Relaxed structures: F-43m ZnSe(111)A on Fm-3m ThO2(111)

4 cells of ZnSe(111)A on 4 of ThO2(111), with [1-10] along [10-1]; the film is strained by −1.0% and −1.0% in the plane and +0.7% along its normal. The learned potential PET-MAD placed the film on the substrate, for up to three pairs of terminations. DFT then relaxed up to 6 Å on each side of the interface, with the rest of the substrate held and the rest of the film rigid, and the same atoms of each slab alone.

The interface (48 O, 28 Se, 24 Th and 28 Zn atoms), relaxed in r2SCAN+rVV10:
128
Lattice="7.9049 0 0 -3.9524 6.8458 0 0 0 53.76" pbc="T T F"
O 3.948 0.001 6.585
O 7.9 0.001 6.585
O 1.972 3.424 6.585
O 5.924 3.424 6.585
Th 1.973 1.14 7.32
Th 5.926 1.14 7.32
Th -0.003 4.563 7.32
Th 3.95 4.563 7.32
O -0.001 2.284 8.161
O 3.951 2.284 8.161
O -1.977 5.707 8.161
O 1.975 5.707 8.161
O 1.976 1.141 9.671
O 5.929 1.141 9.671
O 0 4.563 9.671
O 3.953 4.563 9.671
Th -0.002 2.282 10.489
Th 3.95 2.282 10.489
Th -1.978 5.705 10.489
Th 1.974 5.705 10.489
O 0 0 11.306
O 3.952 0 11.306
O -1.976 3.423 11.306
O 1.976 3.423 11.306
O 0 2.282 12.92
O 3.952 2.282 12.92
O -1.976 5.705 12.92
O 1.976 5.705 12.92
Th 0 0 13.726
Th 3.952 0 13.726
Th -1.976 3.423 13.726
Th 1.976 3.423 13.726
O 1.976 1.141 14.533
O 5.929 1.141 14.533
O 0 4.564 14.533
O 3.952 4.564 14.533
O 0 0 16.147
O 3.952 0 16.147
O -1.976 3.423 16.147
O 1.976 3.423 16.147
Th 1.976 1.141 16.954
Th 5.929 1.141 16.954
Th 0 4.564 16.954
Th 3.952 4.564 16.954
O 0 2.282 17.76
O 3.952 2.282 17.76
O -1.976 5.705 17.76
O 1.976 5.705 17.76
O 1.968 1.146 19.378
O 5.937 1.145 19.378
O 0.001 4.554 19.378
O 3.952 4.563 19.369
Th 0.001 2.282 20.192
Th 3.953 2.28 20.179
Th -1.974 5.706 20.179
Th 1.975 5.705 20.178
O 3.953 0 20.971
O 1.989 3.429 21.011
O 5.918 3.429 21.009
O 3.954 6.832 21.01
O 3.955 2.224 22.562
O 0 2.28 22.567
O -1.925 5.732 22.562
O 1.927 5.734 22.561
Th 3.954 0 23.368
Th 2.002 3.436 23.38
Th 5.906 3.436 23.38
Th 3.953 6.818 23.38
O 3.952 4.563 23.882
O 1.973 1.143 24.148
O 5.935 1.143 24.151
O 0.001 4.556 24.151
Zn 1.88 1.196 26.184
Zn 6.043 1.204 26.186
Zn 0.003 4.432 26.186
Se 2.154 3.514 26.646
Se 5.748 3.527 26.643
Se 3.962 6.646 26.645
Se 0.009 6.84 26.724
Zn -1.966 3.414 29.074
Zn 1.985 3.411 29.077
Zn -3.941 6.838 29.077
Zn 0.012 6.836 29.191
Se 0.007 2.274 29.922
Se 3.961 2.286 29.947
Se -1.978 5.69 29.946
Se 1.998 5.688 29.946
Zn 0.016 2.268 32.378
Zn 3.969 2.268 32.378
Zn -1.96 5.691 32.378
Zn 1.993 5.691 32.378
Se 1.993 1.127 33.216
Se 5.945 1.127 33.216
Se 0.016 4.55 33.216
Se 3.969 4.55 33.216
Zn 1.993 1.127 35.66
Zn 5.945 1.127 35.66
Zn 0.016 4.55 35.66
Zn 3.969 4.55 35.66
Se -1.96 3.409 36.498
Se 1.993 3.409 36.498
Se -3.936 6.832 36.498
Se 0.016 6.832 36.498
Zn -1.96 3.409 38.942
Zn 1.993 3.409 38.942
Zn -3.936 6.832 38.942
Zn 0.016 6.832 38.942
Se 0.016 2.268 39.78
Se 3.969 2.268 39.78
Se -1.96 5.691 39.78
Se 1.993 5.691 39.78
Zn 0.016 2.268 42.224
Zn 3.969 2.268 42.224
Zn -1.96 5.691 42.224
Zn 1.993 5.691 42.224
Se 1.996 1.125 43.02
Se 5.944 1.125 43.016
Se 0.017 4.553 43.016
Se 3.968 4.55 43.147
Zn 2.129 1.05 45.444
Zn 5.816 1.047 45.44
Zn 0.017 4.705 45.44
Zn 3.958 4.545 45.619
Se 0.022 0.037 46.391
Se -1.914 3.384 46.38
Se 1.939 3.377 46.4
Se 0.019 6.831 46.504
Zn 0.006 2.264 47.208

The strained slab of F-43m ZnSe(111)A alone (28 Se and 28 Zn atoms), relaxed in r2SCAN+rVV10:
56
Lattice="7.9049 0 0 -3.9524 6.8458 0 0 0 34.56" pbc="T T F"
Zn 1.839 1.21 6.949
Zn 6.078 1.213 6.949
Zn 0.004 4.387 6.947
Se 2.173 3.52 7.021
Se 5.741 3.522 7.019
Se 3.957 6.611 7.017
Se 0.006 6.834 7.066
Zn 1.999 3.414 9.466
Zn 5.931 3.414 9.464
Zn 3.965 6.818 9.463
Zn 0.013 6.831 9.55
Se 0.012 2.265 10.326
Se -1.969 5.686 10.35
Se 3.965 2.273 10.35
Se 1.994 5.687 10.35
Zn 0.016 2.263 12.783
Zn 3.969 2.263 12.783
Zn -1.96 5.686 12.783
Zn 1.992 5.686 12.783
Se 1.992 1.123 13.621
Se 5.945 1.123 13.621
Se 0.016 4.545 13.621
Se 3.969 4.545 13.621
Zn 1.992 1.123 16.065
Zn 5.945 1.123 16.065
Zn 0.016 4.545 16.065
Zn 3.969 4.545 16.065
Se -1.96 3.404 16.903
Se 1.992 3.404 16.903
Se -3.936 6.827 16.903
Se 0.016 6.827 16.903
Zn -1.96 3.404 19.347
Zn 1.992 3.404 19.347
Zn -3.936 6.827 19.347
Zn 0.016 6.827 19.347
Se 0.016 2.264 20.185
Se 3.969 2.264 20.185
Se -1.96 5.686 20.185
Se 1.992 5.686 20.185
Zn 0.016 2.263 22.629
Zn 3.969 2.263 22.629
Zn -1.96 5.686 22.629
Zn 1.992 5.686 22.629
Se 1.996 1.121 23.425
Se 5.943 1.121 23.421
Se 0.017 4.548 23.421
Se 3.968 4.545 23.552
Zn 2.129 1.046 25.848
Zn 5.816 1.043 25.845
Zn 0.017 4.7 25.845
Zn 3.958 4.54 26.024
Se 0.022 0.032 26.796
Se -1.914 3.38 26.785
Se 1.939 3.372 26.805
Se 0.019 6.826 26.909
Zn 0.006 2.26 27.612

The interface (48 O, 28 Se, 24 Th and 28 Zn atoms), relaxed in r2SCAN+rVV10:
128
Lattice="7.9049 0 0 -3.9524 6.8458 0 0 0 56" pbc="T T F"
O 3.948 0.001 7.072
O 7.9 0.001 7.072
O 1.972 3.424 7.072
O 5.924 3.424 7.072
Th 1.973 1.14 7.808
Th 5.926 1.14 7.808
Th -0.003 4.563 7.808
Th 3.95 4.563 7.808
O -0.001 2.284 8.648
O 3.951 2.284 8.648
O -1.977 5.707 8.648
O 1.975 5.707 8.648
O 1.976 1.141 10.159
O 5.929 1.141 10.159
O 0 4.563 10.159
O 3.953 4.563 10.159
Th -0.002 2.282 10.977
Th 3.95 2.282 10.977
Th -1.978 5.705 10.977
Th 1.974 5.705 10.977
O 0 0 11.793
O 3.952 0 11.793
O -1.976 3.423 11.793
O 1.976 3.423 11.793
O 0 2.282 13.407
O 3.952 2.282 13.407
O -1.976 5.705 13.407
O 1.976 5.705 13.407
Th 0 0 14.214
Th 3.952 0 14.214
Th -1.976 3.423 14.214
Th 1.976 3.423 14.214
O 1.976 1.141 15.021
O 5.929 1.141 15.021
O 0 4.564 15.021
O 3.952 4.564 15.021
O 0 0 16.634
O 3.952 0 16.634
O -1.976 3.423 16.634
O 1.976 3.423 16.634
Th 1.976 1.141 17.441
Th 5.929 1.141 17.441
Th 0 4.564 17.441
Th 3.952 4.564 17.441
O 0 2.282 18.248
O 3.952 2.282 18.248
O -1.976 5.705 18.248
O 1.976 5.705 18.248
O 1.979 1.138 19.863
O 5.925 1.138 19.863
O 0 4.567 19.863
O 3.953 4.563 19.869
Th 0 2.28 20.673
Th 3.953 2.285 20.669
Th -1.98 5.701 20.669
Th 1.98 5.701 20.669
O 0 0.014 21.495
O -1.961 3.413 21.495
O 1.962 3.413 21.495
O 0 6.844 21.492
O 3.953 2.34 23.031
O -2.025 5.672 23.033
O 2.026 5.672 23.033
O 0 2.278 23.075
Th 0 6.841 23.839
Th 1.977 3.42 23.874
Th 5.928 3.42 23.874
Th 3.953 6.843 23.875
O 2.046 1.1 24.581
O 5.86 1.101 24.581
O 0 4.629 24.591
O 3.953 4.564 24.727
Se 0.006 2.213 26.62
Zn 0.003 0.139 28.109
Zn -1.777 3.226 28.112
Zn 1.791 3.231 28.114
Se 3.962 4.476 28.677
Zn -0.006 6.761 29.026
Se 1.958 1.067 29.286
Se 5.945 1.058 29.272
Se 0.007 4.462 29.281
Zn 3.952 4.471 31.352
Zn 1.982 1.044 31.694
Zn 5.926 1.044 31.684
Zn 0.001 4.475 31.689
Se 0.003 2.187 32.448
Se 3.955 2.187 32.448
Se -1.974 5.61 32.448
Se 1.979 5.61 32.448
Zn 0.003 2.187 34.891
Zn 3.955 2.187 34.891
Zn -1.973 5.61 34.891
Zn 1.979 5.61 34.891
Se 1.979 3.328 35.73
Se 5.931 3.328 35.73
Se 0.003 6.751 35.73
Se 3.955 6.751 35.73
Zn 1.979 3.328 38.173
Zn 5.931 3.328 38.173
Zn 0.003 6.751 38.173
Zn 3.955 6.751 38.173
Se 1.979 1.046 39.011
Se 5.931 1.046 39.011
Se 0.003 4.469 39.011
Se 3.955 4.469 39.011
Zn 1.979 1.046 41.455
Zn 5.931 1.046 41.455
Zn 0.003 4.469 41.455
Zn 3.955 4.469 41.455
Se 0.003 2.187 42.294
Se 3.955 2.187 42.294
Se -1.974 5.61 42.294
Se 1.979 5.61 42.294
Zn 0.002 2.171 44.735
Zn 3.954 2.188 44.73
Zn -1.991 5.62 44.736
Zn 1.997 5.623 44.735
Se 1.965 3.338 45.58
Se 5.945 3.337 45.58
Se 0.003 6.735 45.58
Se 3.957 6.755 45.555
Zn 3.957 0.382 47.956
Zn 2.39 3.099 47.956
Zn 5.528 3.101 47.958
Zn 3.954 6.761 48.003
Se 1.941 1.03 49
Se 5.97 1.032 49.003
Se 3.959 4.524 48.998

The strained slab of F-43m ZnSe(111)A alone (28 Se and 28 Zn atoms), relaxed in r2SCAN+rVV10:
56
Lattice="7.9049 0 0 -3.9524 6.8458 0 0 0 35.84" pbc="T T F"
Se 0.001 2.167 6.703
Zn 0.002 0.144 8.233
Zn -1.75 3.177 8.239
Zn 1.751 3.177 8.241
Se 3.951 4.445 8.805
Zn 0.003 6.732 9.167
Se 1.963 1.03 9.427
Se 5.945 1.031 9.425
Se 0 4.435 9.425
Zn 3.953 4.446 11.486
Zn 1.982 1.021 11.833
Zn 5.926 1.021 11.833
Zn 0.002 4.452 11.833
Se 0.001 2.164 12.582
Se 3.953 2.164 12.582
Se -1.975 5.587 12.582
Se 1.977 5.587 12.582
Zn 0.001 2.164 15.025
Zn 3.953 2.164 15.025
Zn -1.975 5.587 15.025
Zn 1.977 5.587 15.025
Se 1.977 3.305 15.863
Se 5.93 3.305 15.863
Se 0.001 6.728 15.863
Se 3.953 6.728 15.863
Zn 1.977 3.305 18.307
Zn 5.93 3.305 18.307
Zn 0.001 6.728 18.307
Zn 3.953 6.728 18.307
Se 1.977 1.023 19.145
Se 5.93 1.023 19.145
Se 0.001 4.446 19.145
Se 3.953 4.446 19.145
Zn 1.977 1.023 21.589
Zn 5.93 1.023 21.589
Zn 0.001 4.446 21.589
Zn 3.953 4.446 21.589
Se 0.001 2.164 22.427
Se 3.953 2.164 22.427
Se -1.975 5.587 22.427
Se 1.977 5.587 22.427
Zn 0 2.148 24.869
Zn 3.953 2.165 24.864
Zn -1.992 5.598 24.87
Zn 1.995 5.6 24.869
Se 1.963 3.316 25.713
Se 5.943 3.315 25.714
Se 0.001 6.712 25.714
Se 3.955 6.732 25.689
Zn 3.955 0.36 28.09
Zn 2.388 3.077 28.09
Zn 5.526 3.078 28.092
Zn 3.952 6.738 28.137
Se 1.939 1.007 29.134
Se 5.968 1.01 29.137
Se 3.958 4.501 29.132
